Relaxed structures: Pnma Ni2Si(001) on P42/mnm Bi2MgO6(101)

3 cells of Ni2Si(001) on 1 of Bi2MgO6(101), with [100] along [010]; the film is strained by −1.8% and −1.8% in the plane and +1.7% along its normal. The learned potential PET-MAD placed the film on the substrate, for up to three pairs of terminations. DFT then relaxed up to 6 Å on each side of the interface, with the rest of the substrate held and the rest of the film rigid, and the same atoms of each slab alone.

The interface (24 Bi, 12 Mg, 48 Ni, 72 O and 24 Si atoms), relaxed in r2SCAN+rVV10:
180
Lattice="4.826 0 0 0 10.8912 0 0 0 53.76" pbc="T T F"
O 4.189 9.279 6.649
O 1.123 1.878 6.794
Mg 0.104 0.228 7.134
O 3.939 6.31 7.983
O 3.425 0.867 8.223
Bi 4.743 8.208 8.234
Bi 2.211 2.668 8.276
O 1.532 4.602 8.291
O 1.132 9.967 8.377
O 3.926 3.34 9.356
Bi 4.825 5.258 9.575
O 1.027 7.15 9.687
O 3.432 8.84 9.681
Bi 2.454 10.693 9.766
O 1.424 1.64 9.886
O 3.898 0.513 11.049
O 3.351 5.902 10.962
Mg 4.81 2.365 11.124
Mg 2.415 7.761 11.116
O 0.912 4.215 11.181
O 1.498 9.623 11.276
O 3.368 2.984 12.427
O 3.871 8.429 12.427
Bi 2.413 4.867 12.561
Bi 0 10.312 12.561
O 0.927 1.306 12.664
O 1.486 6.751 12.664
O 3.34 0.062 13.902
O 3.899 5.508 13.902
Bi 2.413 1.947 14.004
Bi 0 7.393 14.004
O 1.458 3.83 14.139
O 0.955 9.275 14.139
O 3.899 2.623 15.328
O 3.34 8.068 15.328
Mg 0 4.476 15.446
Mg 2.413 9.922 15.446
O 1.486 0.883 15.564
O 0.927 6.329 15.564
O 3.368 5.122 16.753
O 3.871 10.568 16.753
Bi 0 1.559 16.888
Bi 2.413 7.005 16.888
O 0.927 3.444 16.99
O 1.486 8.89 16.99
O 3.34 2.201 18.229
O 3.899 7.646 18.229
Bi 2.413 4.085 18.331
Bi 0 9.531 18.331
O 0.955 0.522 18.465
O 1.458 5.968 18.465
O 3.899 4.761 19.655
O 3.34 10.207 19.655
Mg 2.413 1.169 19.772
Mg 0 6.614 19.772
O 1.486 3.022 19.89
O 0.927 8.467 19.89
O 3.871 1.815 21.08
O 3.368 7.261 21.08
Bi 0 3.698 21.214
Bi 2.413 9.143 21.214
O 1.486 0.137 21.316
O 0.927 5.583 21.316
O 3.34 4.339 22.555
O 3.899 9.785 22.555
Bi 0 0.778 22.657
Bi 2.413 6.224 22.657
O 0.955 2.661 22.791
O 1.458 8.107 22.791
O 3.34 1.454 23.981
O 3.899 6.9 23.981
Mg 2.413 3.307 24.099
Mg 0 8.753 24.099
O 1.486 5.16 24.216
O 0.927 10.606 24.216
O 3.871 3.953 25.406
O 3.368 9.399 25.406
Bi 2.413 0.391 25.54
Bi 0 5.836 25.54
O 1.486 2.275 25.642
O 0.927 7.721 25.642
O 3.899 1.032 26.881
O 3.34 6.478 26.881
Bi 0 2.917 26.983
Bi 2.413 8.362 26.983
O 0.975 4.778 27.1
O 1.472 10.226 27.14
O 1.01 1.802 28.45
Mg 2.39 5.47 28.394
O 3.84 9.053 28.429
Mg 0.04 10.871 28.426
O 3.541 3.672 28.52
O 1.379 7.263 28.484
Bi 2.387 2.485 29.834
O 3.673 0.583 29.924
O 1.444 4.506 29.856
Bi 0.056 8.011 29.88
O 3.478 6.372 30.041
O 1.22 9.739 30.041
Bi 4.66 4.84 31.046
O 0.768 6.711 31.437
Bi 2.61 10.551 31.445
O 3.799 8.754 31.675
Mg 2.555 7.209 31.877
O 3.039 2.368 32.637
O 2.966 5.66 33.003
O 1.526 8.632 33.137
O 0.93 0.992 33.392
Si 1.975 2.206 33.839
Ni 4.528 8.925 33.776
Ni 4.6 5.486 34.085
Ni 4.254 1.955 34.171
Si 2.037 5.42 34.33
Si 2.435 9.072 34.433
Ni 0.984 10.852 35.047
Ni 0.995 3.652 35.149
Ni 1.012 7.253 35.197
Ni 3.386 0 35.544
Ni 3.369 3.709 35.581
Ni 3.408 7.289 35.623
Si 4.654 9.114 36.13
Si 4.63 1.852 36.326
Si 4.622 5.473 36.328
Ni 2.1 1.842 36.563
Ni 2.101 5.481 36.698
Ni 2.048 9.119 36.675
Ni 0.431 0.019 37.496
Ni 0.402 7.319 37.549
Ni 0.439 3.667 37.553
Si 2.686 0.06 37.87
Si 2.696 3.646 37.888
Si 2.676 7.312 37.912
Ni 3.901 1.844 38.583
Ni 3.886 5.485 38.609
Ni 3.888 9.139 38.556
Ni 1.491 1.857 39.138
Ni 1.475 5.493 39.168
Ni 1.474 9.124 39.161
Si 0.275 0.041 39.847
Si 0.275 3.672 39.847
Si 0.275 7.302 39.847
Ni 2.826 0.054 40.221
Ni 2.826 3.685 40.221
Ni 2.826 7.315 40.221
Ni 4.445 1.869 41.081
Ni 4.445 5.5 41.081
Ni 4.445 9.13 41.081
Si 2.171 1.883 41.456
Si 2.171 5.513 41.456
Si 2.171 9.144 41.456
Ni 0.976 0.064 42.147
Ni 0.976 3.695 42.147
Ni 0.976 7.325 42.147
Ni 3.393 0.064 42.675
Ni 3.393 3.695 42.675
Ni 3.393 7.325 42.675
Si 4.565 1.879 43.422
Si 4.565 5.51 43.422
Si 4.565 9.14 43.422
Ni 2.039 1.88 43.749
Ni 2.039 5.511 43.749
Ni 2.039 9.141 43.749
Ni 0.415 0.064 44.612
Ni 0.415 3.695 44.612
Ni 0.415 7.325 44.612
Si 2.759 0.065 44.953
Si 2.759 3.695 44.953
Si 2.759 7.326 44.953
Ni 3.946 1.88 45.851
Ni 3.946 5.511 45.851
Ni 3.946 9.141 45.851
Ni 1.507 1.88 46.171
Ni 1.507 5.511 46.171
Ni 1.507 9.141 46.171
Si 0.323 0.065 46.948
Si 0.323 3.695 46.948
Si 0.323 7.326 46.948
Ni 2.82 0.065 47.154
Ni 2.82 3.696 47.154
Ni 2.82 7.326 47.154

The slab of P42/mnm Bi2MgO6(101) alone (24 Bi, 12 Mg and 72 O atoms), relaxed in r2SCAN+rVV10:
108
Lattice="4.826 0 0 0 10.8912 0 0 0 40.32" pbc="T T F"
O 4.189 9.279 7.034
O 1.123 1.878 7.178
Mg 0.104 0.228 7.519
O 3.939 6.31 8.367
O 3.425 0.867 8.608
Bi 4.743 8.208 8.618
Bi 2.211 2.668 8.661
O 1.532 4.602 8.675
O 1.132 9.967 8.761
O 3.926 3.34 9.74
Bi 4.825 5.258 9.96
O 1.027 7.15 10.071
O 3.432 8.84 10.066
Bi 2.454 10.693 10.151
O 1.424 1.64 10.27
O 3.351 5.902 11.347
O 3.898 0.513 11.434
Mg 4.81 2.365 11.509
Mg 2.415 7.761 11.5
O 0.912 4.215 11.566
O 1.498 9.623 11.66
O 3.368 2.984 12.812
O 3.871 8.429 12.812
Bi 2.413 4.867 12.946
Bi 0 10.312 12.946
O 0.927 1.306 13.048
O 1.486 6.751 13.048
O 3.34 0.062 14.287
O 3.899 5.508 14.287
Bi 2.413 1.947 14.389
Bi 0 7.393 14.389
O 1.458 3.83 14.523
O 0.955 9.275 14.523
O 3.899 2.623 15.713
O 3.34 8.068 15.713
Mg 0 4.476 15.831
Mg 2.413 9.922 15.831
O 1.486 0.883 15.948
O 0.927 6.329 15.948
O 3.368 5.122 17.138
O 3.871 10.568 17.138
Bi 0 1.559 17.272
Bi 2.413 7.005 17.272
O 0.927 3.444 17.375
O 1.486 8.89 17.375
O 3.34 2.201 18.613
O 3.899 7.646 18.613
Bi 2.413 4.085 18.715
Bi 0 9.531 18.715
O 0.955 0.522 18.85
O 1.458 5.968 18.85
O 3.899 4.761 20.039
O 3.34 10.207 20.039
Mg 2.413 1.169 20.157
Mg 0 6.614 20.157
O 1.486 3.022 20.275
O 0.927 8.467 20.275
O 3.871 1.815 21.464
O 3.368 7.261 21.464
Bi 0 3.698 21.599
Bi 2.413 9.143 21.599
O 1.486 0.137 21.701
O 0.927 5.583 21.701
O 3.34 4.339 22.94
O 3.899 9.785 22.94
Bi 0 0.778 23.042
Bi 2.413 6.224 23.042
O 0.955 2.661 23.176
O 1.458 8.107 23.176
O 3.34 1.454 24.366
O 3.899 6.9 24.366
Mg 2.413 3.307 24.483
Mg 0 8.753 24.483
O 1.486 5.16 24.601
O 0.927 10.606 24.601
O 3.871 3.953 25.791
O 3.368 9.399 25.791
Bi 2.413 0.391 25.925
Bi 0 5.836 25.925
O 1.486 2.275 26.027
O 0.927 7.721 26.027
O 3.899 1.032 27.266
O 3.34 6.478 27.266
Bi 0 2.917 27.368
Bi 2.413 8.362 27.368
O 0.937 4.792 27.516
O 1.459 10.248 27.487
O 3.907 9.049 28.645
O 3.323 3.565 28.734
Mg 0.003 0.02 28.814
Mg 2.393 5.412 28.81
O 1.477 7.267 28.869
O 0.941 1.88 28.957
O 3.834 6.139 30.042
O 3.439 0.629 30.242
Bi 0.041 7.98 30.164
O 1.028 9.829 30.236
Bi 2.415 2.522 30.352
O 1.509 4.437 30.557
O 3.544 8.707 31.539
O 3.95 3.18 31.621
Bi 4.628 5.109 31.645
O 1.012 6.909 31.706
Bi 2.324 10.466 31.692
O 1.514 1.471 31.932
Mg 2.527 7.549 32.797
O 3.536 5.882 33.122
O 1.794 9.404 33.285

The strained slab of Pnma Ni2Si(001) alone (48 Ni and 24 Si atoms), relaxed in r2SCAN+rVV10:
72
Lattice="4.826 0 0 0 10.8912 0 0 0 26.88" pbc="T T F"
Ni 4.422 1.856 6.905
Ni 4.422 5.487 6.905
Ni 4.422 9.117 6.905
Si 2.114 1.856 7.125
Si 2.114 5.486 7.125
Si 2.114 9.117 7.125
Ni 0.925 0.041 7.875
Ni 0.925 3.671 7.875
Ni 0.925 7.302 7.875
Ni 3.311 0.041 8.213
Ni 3.311 3.671 8.213
Ni 3.311 7.301 8.213
Si 4.559 1.856 9.102
Si 4.559 5.486 9.102
Si 4.559 9.117 9.102
Ni 2.06 1.856 9.47
Ni 2.06 5.486 9.47
Ni 2.06 9.117 9.47
Ni 0.429 0.04 10.315
Ni 0.429 3.671 10.315
Ni 0.429 7.301 10.315
Si 2.703 0.041 10.678
Si 2.703 3.671 10.678
Si 2.703 7.302 10.678
Ni 3.894 1.857 11.372
Ni 3.894 5.487 11.372
Ni 3.894 9.117 11.372
Ni 1.482 1.855 11.956
Ni 1.482 5.486 11.956
Ni 1.482 9.116 11.956
Si 0.283 0.036 12.638
Si 0.283 3.667 12.638
Si 0.283 7.297 12.638
Ni 2.834 0.049 13.012
Ni 2.834 3.679 13.012
Ni 2.834 7.31 13.012
Ni 4.453 1.864 13.872
Ni 4.453 5.495 13.872
Ni 4.453 9.125 13.872
Si 2.179 1.878 14.247
Si 2.179 5.508 14.247
Si 2.179 9.139 14.247
Ni 0.984 0.059 14.938
Ni 0.984 3.689 14.938
Ni 0.984 7.32 14.938
Ni 3.401 0.059 15.466
Ni 3.401 3.689 15.466
Ni 3.401 7.32 15.466
Si 4.573 1.874 16.213
Si 4.573 5.505 16.213
Si 4.573 9.135 16.213
Ni 2.047 1.875 16.54
Ni 2.047 5.505 16.54
Ni 2.047 9.136 16.54
Ni 0.423 0.059 17.403
Ni 0.423 3.69 17.403
Ni 0.423 7.32 17.403
Si 2.767 0.06 17.744
Si 2.767 3.69 17.744
Si 2.767 7.321 17.744
Ni 3.954 1.875 18.642
Ni 3.954 5.505 18.642
Ni 3.954 9.136 18.642
Ni 1.515 1.875 18.962
Ni 1.515 5.506 18.962
Ni 1.515 9.136 18.962
Si 0.331 0.06 19.739
Si 0.331 3.69 19.739
Si 0.331 7.321 19.739
Ni 2.828 0.06 19.946
Ni 2.828 3.691 19.946
Ni 2.828 7.321 19.946

The interface (24 Bi, 12 Mg, 48 Ni, 72 O and 24 Si atoms), relaxed in r2SCAN+rVV10:
180
Lattice="4.826 0 0 0 10.8912 0 0 0 53.76" pbc="T T F"
O 4.08 1.371 6.63
O 3.162 6.817 6.632
O 1.143 4.669 6.71
O 1.264 10.111 6.708
Bi 0.09 3.08 7.105
Bi 2.325 8.527 7.104
Mg 0.045 0.154 8.236
Mg 2.367 5.6 8.234
O 3.429 3.827 8.323
O 3.806 9.275 8.329
O 1.087 1.927 8.495
O 1.323 7.371 8.49
O 3.442 0.859 9.691
O 3.798 6.303 9.69
Bi 2.447 2.72 9.846
O 1.396 4.546 9.806
Bi 4.793 8.164 9.845
O 1.015 9.992 9.809
O 3.877 3.389 11.185
Bi 4.825 5.257 11.238
O 3.365 8.834 11.188
Bi 2.416 10.703 11.239
O 1.462 1.679 11.384
O 0.951 7.125 11.385
O 3.899 0.484 12.566
O 3.34 5.93 12.566
Mg 0 2.338 12.683
Mg 2.413 7.783 12.683
O 0.927 4.191 12.801
O 1.486 9.636 12.801
O 3.368 2.984 13.991
O 3.871 8.429 13.991
Bi 2.413 4.867 14.125
Bi 0 10.312 14.125
O 0.927 1.306 14.227
O 1.486 6.751 14.227
O 3.34 0.062 15.466
O 3.899 5.508 15.466
Bi 2.413 1.947 15.568
Bi 0 7.393 15.568
O 1.458 3.83 15.702
O 0.955 9.275 15.702
O 3.899 2.623 16.892
O 3.34 8.068 16.892
Mg 0 4.476 17.01
Mg 2.413 9.922 17.01
O 1.486 0.883 17.127
O 0.927 6.329 17.127
O 3.368 5.122 18.317
O 3.871 10.568 18.317
Bi 0 1.559 18.451
Bi 2.413 7.005 18.451
O 0.927 3.444 18.553
O 1.486 8.89 18.553
O 3.34 2.201 19.792
O 3.899 7.646 19.792
Bi 2.413 4.085 19.894
Bi 0 9.531 19.894
O 0.955 0.522 20.029
O 1.458 5.968 20.029
O 3.899 4.761 21.218
O 3.34 10.207 21.218
Mg 2.413 1.169 21.336
Mg 0 6.614 21.336
O 1.486 3.022 21.454
O 0.927 8.467 21.454
O 3.871 1.815 22.643
O 3.368 7.261 22.643
Bi 0 3.698 22.778
Bi 2.413 9.143 22.778
O 1.486 0.137 22.88
O 0.927 5.583 22.88
O 3.34 4.339 24.119
O 3.899 9.785 24.119
Bi 0 0.778 24.221
Bi 2.413 6.224 24.221
O 0.955 2.661 24.355
O 1.458 8.107 24.355
O 3.34 1.454 25.544
O 3.899 6.9 25.544
Mg 2.413 3.307 25.662
Mg 0 8.753 25.662
O 1.486 5.16 25.78
O 0.927 10.606 25.78
O 3.77 4.014 27.047
Bi 4.797 5.803 27.04
O 3.385 9.418 26.983
Bi 2.412 0.406 27.105
O 1.478 2.228 27.219
O 0.954 7.679 27.167
Bi 2.38 8.364 28.479
O 3.514 6.605 28.593
O 1.37 10.168 28.628
Bi 4.804 2.924 28.665
O 0.843 4.954 28.696
O 3.605 0.953 28.785
Mg 2.367 5.424 29.689
O 3.756 9.101 29.89
Mg 0.068 10.738 29.932
O 3.088 3.712 30.171
O 1.566 7.308 30.165
O 0.764 1.596 30.651
Bi 2.756 1.906 31.168
Bi 4.579 7.706 31.176
O 0.537 9.655 31.777
O 2.422 3.311 32.942
O 2.541 6.999 32.95
O 2.554 10.729 33.018
Si 1.075 10.142 33.238
Si 1.265 3.325 34.074
Si 1.384 7.009 34.068
Ni 3.892 3.345 34.386
Ni 3.961 7.005 34.377
Ni 3.906 10.635 34.367
Ni 0.726 8.893 35.122
Ni 0.693 1.445 35.179
Ni 0.677 5.182 35.203
Si 3.246 1.524 35.564
Si 3.225 5.183 35.553
Si 3.251 8.835 35.557
Ni 2.058 3.34 36.254
Ni 2.067 7.022 36.267
Ni 2.066 10.625 36.331
Ni 4.479 3.37 36.844
Ni 4.488 7.015 36.841
Ni 4.479 10.617 36.832
Si 0.872 1.546 37.491
Si 0.87 5.185 37.518
Si 0.884 8.82 37.502
Ni 3.14 1.551 37.896
Ni 3.128 5.189 37.888
Ni 3.138 8.813 37.902
Ni 1.481 3.362 38.744
Ni 1.482 7.003 38.754
Ni 1.477 10.633 38.767
Si 3.742 3.371 39.136
Si 3.742 6.997 39.14
Si 3.742 10.629 39.138
Ni 0.131 1.552 39.823
Ni 0.131 5.183 39.823
Ni 0.131 8.813 39.823
Ni 2.544 1.554 40.387
Ni 2.544 5.184 40.387
Ni 2.544 8.815 40.387
Si 1.348 3.373 41.08
Si 1.348 7.003 41.08
Si 1.348 10.634 41.08
Ni 3.899 3.36 41.455
Ni 3.899 6.99 41.455
Ni 3.899 10.621 41.455
Ni 0.676 1.552 42.302
Ni 0.676 5.183 42.302
Ni 0.676 8.813 42.302
Si 3.219 1.547 42.669
Si 3.219 5.177 42.669
Si 3.219 8.808 42.669
Ni 2.011 3.364 43.382
Ni 2.011 6.994 43.382
Ni 2.011 10.625 43.382
Ni 4.427 3.364 43.923
Ni 4.427 6.995 43.923
Ni 4.427 10.625 43.923
Si 0.803 1.548 44.618
Si 0.803 5.179 44.618
Si 0.803 8.809 44.618
Ni 3.069 1.549 44.938
Ni 3.069 5.179 44.938
Ni 3.069 8.81 44.938
Ni 1.421 3.363 45.862
Ni 1.421 6.993 45.862
Ni 1.421 10.624 45.862
Si 3.644 3.362 46.425
Si 3.644 6.993 46.425
Si 3.644 10.623 46.425
Ni 0.076 1.548 46.787
Ni 0.076 5.178 46.787
Ni 0.076 8.809 46.787
Ni 2.442 1.546 47.229
Ni 2.442 5.177 47.229
Ni 2.442 8.807 47.229

The slab of P42/mnm Bi2MgO6(101) alone (24 Bi, 12 Mg and 72 O atoms), relaxed in r2SCAN+rVV10:
108
Lattice="4.826 0 0 0 10.8912 0 0 0 38.4" pbc="T T F"
O 4.08 1.371 6.656
O 1.143 4.669 6.736
O 3.162 6.817 6.658
O 1.264 10.111 6.734
Bi 0.09 3.08 7.13
Bi 2.325 8.527 7.13
Mg 0.045 0.154 8.262
O 3.429 3.827 8.348
Mg 2.367 5.6 8.26
O 3.806 9.275 8.355
O 1.087 1.927 8.521
O 1.323 7.371 8.516
O 3.442 0.859 9.716
O 3.798 6.303 9.716
O 1.396 4.546 9.831
O 1.015 9.992 9.835
Bi 2.447 2.72 9.872
Bi 4.793 8.164 9.871
O 3.877 3.389 11.21
O 3.365 8.834 11.213
Bi 4.825 5.257 11.263
Bi 2.416 10.703 11.264
O 1.462 1.679 11.41
O 0.951 7.125 11.411
O 3.899 0.484 12.591
O 3.34 5.93 12.591
Mg 0 2.338 12.709
Mg 2.413 7.783 12.709
O 0.927 4.191 12.827
O 1.486 9.636 12.827
O 3.368 2.984 14.016
O 3.871 8.429 14.016
Bi 2.413 4.867 14.15
Bi 0 10.312 14.15
O 0.927 1.306 14.253
O 1.486 6.751 14.253
O 3.34 0.062 15.491
O 3.899 5.508 15.491
Bi 2.413 1.947 15.594
Bi 0 7.393 15.594
O 1.458 3.83 15.728
O 0.955 9.275 15.728
O 3.899 2.623 16.917
O 3.34 8.068 16.917
Mg 0 4.476 17.035
Mg 2.413 9.922 17.035
O 1.486 0.883 17.153
O 0.927 6.329 17.153
O 3.368 5.122 18.343
O 3.871 10.568 18.343
Bi 0 1.559 18.477
Bi 2.413 7.005 18.477
O 0.927 3.444 18.579
O 1.486 8.89 18.579
O 3.34 2.201 19.818
O 3.899 7.646 19.818
Bi 2.413 4.085 19.92
Bi 0 9.531 19.92
O 0.955 0.522 20.054
O 1.458 5.968 20.054
O 3.899 4.761 21.244
O 3.34 10.207 21.244
Mg 2.413 1.169 21.361
Mg 0 6.614 21.361
O 1.486 3.022 21.479
O 0.927 8.467 21.479
O 3.871 1.815 22.669
O 3.368 7.261 22.669
Bi 0 3.698 22.803
Bi 2.413 9.143 22.803
O 1.486 0.137 22.905
O 0.927 5.583 22.905
O 3.34 4.339 24.144
O 3.899 9.785 24.144
Bi 0 0.778 24.246
Bi 2.413 6.224 24.246
O 0.955 2.661 24.38
O 1.458 8.107 24.38
O 3.34 1.454 25.57
O 3.899 6.9 25.57
Mg 2.413 3.307 25.688
Mg 0 8.753 25.688
O 1.486 5.16 25.805
O 0.927 10.606 25.805
O 3.882 3.962 26.98
O 3.357 9.408 26.98
Bi 2.412 0.386 27.137
Bi 0.001 5.832 27.137
O 1.466 2.256 27.184
O 0.947 7.701 27.184
O 3.817 1.092 28.55
Bi 0.041 2.924 28.527
O 3.422 6.538 28.55
Bi 2.372 8.369 28.527
O 1.03 4.789 28.679
O 1.383 10.235 28.679
O 3.5 3.706 29.867
O 3.738 9.152 29.867
Mg 4.771 0.047 30.148
O 1.008 1.824 30.058
Mg 2.467 5.493 30.148
O 1.404 7.27 30.057
Bi 2.512 2.563 31.269
Bi 4.727 8.009 31.269
O 3.539 0.955 31.649
O 3.698 6.401 31.65
O 1.692 4.277 31.743
O 0.721 9.723 31.743

The strained slab of Pnma Ni2Si(001) alone (48 Ni and 24 Si atoms), relaxed in r2SCAN+rVV10:
72
Lattice="4.826 0 0 0 10.8912 0 0 0 26.88" pbc="T T F"
Si 1.577 3.388 6.811
Si 1.577 7.018 6.811
Si 1.577 10.649 6.811
Ni 3.976 3.388 7.132
Ni 3.976 7.019 7.132
Ni 3.976 10.649 7.132
Ni 0.741 1.573 7.947
Ni 0.741 5.203 7.947
Ni 0.741 8.834 7.947
Si 3.279 1.573 8.256
Si 3.279 5.203 8.256
Si 3.279 8.834 8.256
Ni 2.136 3.388 9.064
Ni 2.136 7.018 9.064
Ni 2.136 10.649 9.064
Ni 4.562 3.388 9.596
Ni 4.562 7.018 9.596
Ni 4.562 10.649 9.596
Si 0.948 1.573 10.276
Si 0.948 5.203 10.276
Si 0.948 8.834 10.276
Ni 3.223 1.573 10.633
Ni 3.223 5.203 10.632
Ni 3.223 8.833 10.633
Ni 1.574 3.388 11.524
Ni 1.574 7.018 11.524
Ni 1.574 10.649 11.524
Si 3.833 3.387 11.893
Si 3.833 7.018 11.893
Si 3.833 10.648 11.893
Ni 0.216 1.572 12.585
Ni 0.216 5.202 12.585
Ni 0.216 8.832 12.585
Ni 2.629 1.573 13.149
Ni 2.629 5.203 13.149
Ni 2.629 8.834 13.149
Si 1.433 3.392 13.843
Si 1.433 7.022 13.843
Si 1.433 10.653 13.843
Ni 3.984 3.379 14.217
Ni 3.984 7.009 14.217
Ni 3.984 10.64 14.217
Ni 0.76 1.572 15.065
Ni 0.76 5.202 15.065
Ni 0.76 8.832 15.065
Si 3.304 1.566 15.431
Si 3.304 5.196 15.431
Si 3.304 8.827 15.431
Ni 2.096 3.383 16.144
Ni 2.096 7.014 16.144
Ni 2.096 10.644 16.144
Ni 4.511 3.383 16.685
Ni 4.511 7.014 16.685
Ni 4.511 10.644 16.685
Si 0.888 1.567 17.38
Si 0.888 5.198 17.38
Si 0.888 8.828 17.38
Ni 3.153 1.568 17.701
Ni 3.153 5.199 17.701
Ni 3.153 8.829 17.701
Ni 1.505 3.382 18.624
Ni 1.505 7.013 18.624
Ni 1.505 10.643 18.624
Si 3.728 3.381 19.188
Si 3.728 7.012 19.188
Si 3.728 10.642 19.188
Ni 0.16 1.567 19.549
Ni 0.16 5.197 19.549
Ni 0.16 8.828 19.549
Ni 2.526 1.566 19.991
Ni 2.526 5.196 19.991
Ni 2.526 8.826 19.991

The interface (24 Bi, 12 Mg, 48 Ni, 72 O and 24 Si atoms), relaxed in r2SCAN+rVV10:
180
Lattice="4.826 0 0 0 10.8912 0 0 0 53.76" pbc="T T F"
O 4.189 9.279 6.558
O 1.123 1.878 6.703
Mg 0.104 0.228 7.044
O 3.939 6.31 7.892
O 3.425 0.867 8.132
Bi 4.743 8.208 8.143
Bi 2.211 2.668 8.185
O 1.532 4.602 8.2
O 1.132 9.967 8.286
O 3.926 3.34 9.265
Bi 4.825 5.258 9.484
O 1.027 7.15 9.596
O 3.432 8.84 9.59
Bi 2.454 10.693 9.675
O 1.424 1.64 9.795
O 3.351 5.902 10.871
O 3.898 0.513 10.958
Mg 4.81 2.365 11.033
Mg 2.415 7.761 11.025
O 0.912 4.215 11.09
O 1.498 9.623 11.185
O 3.368 2.984 12.336
O 3.871 8.429 12.336
Bi 2.413 4.867 12.47
Bi 0 10.312 12.47
O 0.927 1.306 12.573
O 1.486 6.751 12.573
O 3.34 0.062 13.811
O 3.899 5.508 13.811
Bi 2.413 1.947 13.914
Bi 0 7.393 13.914
O 1.458 3.83 14.048
O 0.955 9.275 14.048
O 3.899 2.623 15.237
O 3.34 8.068 15.237
Mg 0 4.476 15.355
Mg 2.413 9.922 15.355
O 1.486 0.883 15.473
O 0.927 6.329 15.473
O 3.368 5.122 16.663
O 3.871 10.568 16.663
Bi 0 1.559 16.797
Bi 2.413 7.005 16.797
O 0.927 3.444 16.899
O 1.486 8.89 16.899
O 3.34 2.201 18.138
O 3.899 7.646 18.138
Bi 2.413 4.085 18.24
Bi 0 9.531 18.24
O 0.955 0.522 18.374
O 1.458 5.968 18.374
O 3.899 4.761 19.564
O 3.34 10.207 19.564
Mg 2.413 1.169 19.681
Mg 0 6.614 19.681
O 1.486 3.022 19.799
O 0.927 8.467 19.799
O 3.871 1.815 20.989
O 3.368 7.261 20.989
Bi 0 3.698 21.123
Bi 2.413 9.143 21.123
O 1.486 0.137 21.225
O 0.927 5.583 21.225
O 3.34 4.339 22.464
O 3.899 9.785 22.464
Bi 0 0.778 22.566
Bi 2.413 6.224 22.566
O 0.955 2.661 22.7
O 1.458 8.107 22.7
O 3.34 1.454 23.89
O 3.899 6.9 23.89
Mg 2.413 3.307 24.008
Mg 0 8.753 24.008
O 1.486 5.16 24.126
O 0.927 10.606 24.126
O 3.871 3.953 25.315
O 3.368 9.399 25.315
Bi 2.413 0.391 25.45
Bi 0 5.836 25.45
O 1.486 2.275 25.552
O 0.927 7.721 25.552
O 3.899 1.032 26.79
O 3.34 6.478 26.79
Bi 0 2.917 26.892
Bi 2.413 8.362 26.892
O 0.933 4.792 27.082
O 1.506 10.263 27.101
O 4.009 9.001 28.133
O 3.369 3.575 28.301
Mg 2.422 5.431 28.336
Mg 4.797 10.884 28.35
O 1.575 7.323 28.527
O 0.825 1.902 28.561
O 3.277 0.47 29.606
O 3.963 6.067 29.553
Bi 4.809 7.956 29.704
Bi 2.415 2.453 29.781
O 1.718 4.743 30.158
O 0.768 9.836 30.268
O 3.111 8.351 30.841
Bi 4.68 4.782 31.032
Bi 2.592 10.335 31.321
O 0.401 6.717 31.853
Mg 2.303 7.039 32.008
O 0.727 0.754 32.699
O 2.917 2.26 33.002
O 3.096 5.596 32.996
O 2.009 8.635 33.228
Si 1.351 2.041 33.469
Ni 4.533 6.728 33.732
Ni 4.433 3.361 33.78
Ni 4.55 10.614 33.883
Si 0.758 8.692 34.32
Si 0.811 5.028 34.623
Ni 3.144 1.503 34.833
Ni 3.049 5.132 34.794
Ni 3.195 8.747 34.778
Ni 1.341 3.124 35.611
Ni 1.386 6.948 35.681
Ni 1.412 10.583 35.66
Si 3.682 6.918 36.038
Si 3.671 10.576 36.026
Si 3.651 3.272 36.073
Ni 0.048 8.755 36.727
Ni 0.026 1.453 36.84
Ni 0.032 5.071 36.809
Ni 2.452 5.078 37.249
Ni 2.464 1.45 37.278
Ni 2.46 8.718 37.274
Si 1.247 3.258 37.965
Si 1.256 6.904 37.989
Si 1.241 10.535 37.959
Ni 3.8 3.273 38.392
Ni 3.814 6.904 38.362
Ni 3.805 10.524 38.37
Ni 0.644 1.448 39.243
Ni 0.649 5.079 39.23
Ni 0.642 8.718 39.217
Si 3.195 1.456 39.601
Si 3.195 5.086 39.601
Si 3.195 8.716 39.601
Ni 2 3.267 40.292
Ni 2 6.897 40.292
Ni 2 10.528 40.292
Ni 4.412 3.269 40.858
Ni 4.412 6.9 40.858
Ni 4.412 10.53 40.858
Si 0.78 1.457 41.55
Si 0.78 5.087 41.55
Si 0.78 8.718 41.55
Ni 3.056 1.443 41.924
Ni 3.056 5.074 41.924
Ni 3.056 8.704 41.924
Ni 1.442 3.267 42.777
Ni 1.442 6.897 42.777
Ni 1.442 10.527 42.777
Si 3.724 3.262 43.16
Si 3.724 6.893 43.16
Si 3.724 10.523 43.16
Ni 0.097 1.449 43.849
Ni 0.097 5.08 43.849
Ni 0.097 8.71 43.849
Ni 2.516 1.448 44.358
Ni 2.516 5.078 44.358
Ni 2.516 8.709 44.358
Si 1.304 3.264 45.095
Si 1.304 6.895 45.095
Si 1.304 10.525 45.095
Ni 3.884 3.264 45.498
Ni 3.884 6.894 45.498
Ni 3.884 10.524 45.498
Ni 0.617 1.449 46.318
Ni 0.617 5.079 46.318
Ni 0.617 8.71 46.318
Si 3.156 1.45 46.694
Si 3.156 5.08 46.694
Si 3.156 8.71 46.694
Ni 1.995 3.265 47.238
Ni 1.995 6.895 47.238
Ni 1.995 10.526 47.238
